Relaxed structures: Fm-3m SnTe(100) on Fd-3m Ge(100)

4 cells of SnTe(100) on 5 of Ge(100), with [01-1] along [01-3]; the film is strained by −0.2% and −0.2% in the plane and +0.2% along its normal. The learned potential PET-MAD placed the film on the substrate, for up to three pairs of terminations. DFT then relaxed up to 6 Å on each side of the interface, with the rest of the substrate held and the rest of the film rigid, and the same atoms of each slab alone.

The interface (80 Ge, 10 H, 28 Sn and 28 Te atoms), relaxed in r2SCAN+rVV10:
146
Lattice="4.0008 8.0016 0 -8.0016 4.0008 0 0 0 57.6" pbc="T T F"
H -2.807 2.016 6.842
H -1.188 2.007 6.848
H -6.807 6.016 6.842
H -5.189 6.008 6.848
H -2.807 6.016 6.842
H -1.188 6.008 6.848
H 1.194 6.016 6.842
H 2.812 6.008 6.848
H -2.807 10.017 6.842
H -1.188 10.009 6.848
Ge -3.996 2.009 7.787
Ge 0.005 2.009 7.787
Ge -3.996 6.01 7.787
Ge 0.005 6.01 7.787
Ge -3.996 10.011 7.787
Ge 0.003 0.008 9.164
Ge -3.997 4.009 9.164
Ge 0.003 4.009 9.164
Ge -3.997 8.01 9.164
Ge 0.003 8.01 9.164
Ge -5.998 4.005 10.573
Ge -1.997 4.005 10.573
Ge 2.004 4.005 10.573
Ge -1.997 8.006 10.573
Ge 2.004 8.006 10.573
Ge -1.999 2.005 11.994
Ge -6 6.005 11.994
Ge -1.999 6.005 11.994
Ge 2.001 6.005 11.994
Ge -2 10.006 11.994
Ge -4.001 2 13.411
Ge 0 2 13.411
Ge -4.001 6.001 13.411
Ge 0 6.001 13.411
Ge -4.001 10.002 13.411
Ge 0 0 14.825
Ge -4.001 4.001 14.825
Ge 0 4.001 14.825
Ge -4.001 8.002 14.825
Ge 0 8.002 14.825
Ge -6.001 4.001 16.24
Ge -2 4.001 16.24
Ge 2 4.001 16.24
Ge -2 8.002 16.24
Ge 2 8.002 16.24
Ge -2 2 17.654
Ge -6.001 6.001 17.654
Ge -2 6.001 17.654
Ge 2 6.001 17.654
Ge -2 10.002 17.654
Ge -4.001 2 19.069
Ge 0 2 19.069
Ge -4.001 6.001 19.069
Ge 0 6.001 19.069
Ge -4.001 10.002 19.069
Ge 0 0 20.483
Ge -4.001 4.001 20.483
Ge 0 4.001 20.483
Ge -4.001 8.002 20.483
Ge 0 8.002 20.483
Ge -6.001 4.001 21.898
Ge -2 4.001 21.898
Ge 2 4.001 21.898
Ge -2 8.002 21.898
Ge 2 8.002 21.898
Ge -2 2 23.312
Ge -6.001 6.001 23.312
Ge -2 6.001 23.312
Ge 2 6.001 23.312
Ge -2 10.002 23.312
Ge -0.003 2.079 24.72
Ge -4.001 5.928 24.707
Ge -0.01 9.921 24.732
Ge -3.991 10.072 24.708
Ge -0.01 5.999 24.771
Ge -3.978 7.999 25.978
Ge 0.026 0.111 26.119
Ge -4.032 3.897 26.126
Ge -0.022 4.02 26.234
Ge -0.023 7.967 26.254
Ge -5.888 7.957 27.467
Ge -6.016 4.029 27.594
Ge -2.091 3.984 27.615
Ge -2.135 7.988 27.579
Ge 2.069 8.034 27.592
Ge 2.72 5.969 28.75
Ge -5.292 6.043 28.862
Ge -2.744 5.972 28.909
Ge -2.646 10.035 28.923
Ge -2.355 1.959 29.068
Sn -0.634 9.354 30.669
Te 1.343 5.925 31.038
Te -0.864 2.067 31.306
Sn -5.957 6.871 31.38
Sn -1.953 5.296 31.48
Sn -3.93 11.149 31.723
Te -4.7 4.002 31.898
Te -3.16 7.95 31.93
Te -4.053 11.005 34.796
Sn -4.978 3.917 34.925
Sn -3.108 7.993 34.904
Te -0.04 9.002 34.928
Sn -1.144 2.034 34.966
Te -2.045 5.01 34.977
Sn 0.949 5.938 35.001
Te -6.052 7.008 34.953
Te -1.056 2.005 38.035
Te -5.057 4.006 38.035
Sn -2.057 5.006 38.035
Te 0.944 6.006 38.035
Sn -6.057 7.006 38.035
Te -3.057 8.006 38.035
Sn -0.056 9.007 38.035
Sn -4.057 11.007 38.035
Sn -1.056 2.005 41.211
Sn -5.057 4.006 41.211
Te -2.057 5.006 41.211
Sn 0.944 6.006 41.211
Te -6.057 7.006 41.211
Sn -3.057 8.006 41.211
Te -0.056 9.007 41.211
Te -4.057 11.007 41.211
Te -1.056 2.005 44.387
Te -5.057 4.006 44.387
Sn -2.057 5.006 44.387
Te 0.944 6.006 44.387
Sn -6.057 7.006 44.387
Te -3.057 8.006 44.387
Sn -0.056 9.007 44.387
Sn -4.057 11.007 44.387
Te -2.067 4.991 47.618
Te -6.068 6.992 47.618
Te -0.067 8.992 47.618
Te -4.068 10.993 47.618
Sn -1.063 2 47.683
Sn -5.064 4 47.683
Sn 0.937 6 47.683
Sn -3.063 8.001 47.683
Sn -2.059 5.015 50.602
Sn -6.06 7.016 50.602
Sn -0.059 9.016 50.602
Sn -4.06 11.016 50.602
Te -1.064 1.991 50.706
Te -5.065 3.992 50.706
Te 0.936 5.992 50.706
Te -3.064 7.993 50.706

The strained slab of Fm-3m SnTe(100) alone (28 Sn and 28 Te atoms), relaxed in r2SCAN+rVV10:
56
Lattice="4.0008 8.0016 0 -8.0016 4.0008 0 0 0 32" pbc="T T F"
Te -1.102 1.999 6.52
Te -5.103 4.002 6.52
Te 0.899 6.005 6.52
Te -3.101 8.003 6.521
Sn -2.175 5.066 6.652
Sn -6.171 7.063 6.652
Sn -0.169 9.063 6.654
Sn -4.175 11.066 6.654
Sn -1.12 2.017 9.53
Sn -5.119 4.016 9.53
Sn 0.882 6.016 9.53
Sn -3.12 8.018 9.531
Te -2.092 5 9.618
Te -6.093 7.001 9.618
Te -0.091 9.001 9.618
Te -4.093 11.001 9.619
Te -1.111 2.017 12.825
Te -5.112 4.018 12.825
Sn -2.111 5.018 12.825
Te 0.889 6.018 12.825
Sn -6.112 7.019 12.825
Te -3.112 8.019 12.825
Sn -0.111 9.019 12.825
Sn -4.112 11.019 12.825
Sn -1.111 2.017 16.001
Sn -5.112 4.018 16.001
Te -2.111 5.018 16.001
Sn 0.889 6.018 16.001
Te -6.112 7.019 16.001
Sn -3.112 8.019 16.001
Te -0.111 9.019 16.001
Te -4.112 11.019 16.001
Te -1.111 2.017 19.177
Te -5.112 4.018 19.177
Sn -2.111 5.018 19.177
Te 0.889 6.018 19.177
Sn -6.112 7.019 19.177
Te -3.112 8.019 19.177
Sn -0.111 9.019 19.177
Sn -4.112 11.019 19.177
Te -2.122 5.004 22.408
Te -6.123 7.004 22.408
Te -0.122 9.005 22.408
Te -4.123 11.005 22.408
Sn -1.118 2.012 22.473
Sn -5.119 4.012 22.473
Sn 0.882 6.013 22.473
Sn -3.118 8.013 22.473
Sn -2.115 5.027 25.392
Sn -6.115 7.028 25.392
Sn -0.114 9.028 25.392
Sn -4.115 11.029 25.392
Te -1.119 2.004 25.497
Te -5.12 4.004 25.497
Te 0.881 6.005 25.497
Te -3.119 8.005 25.497
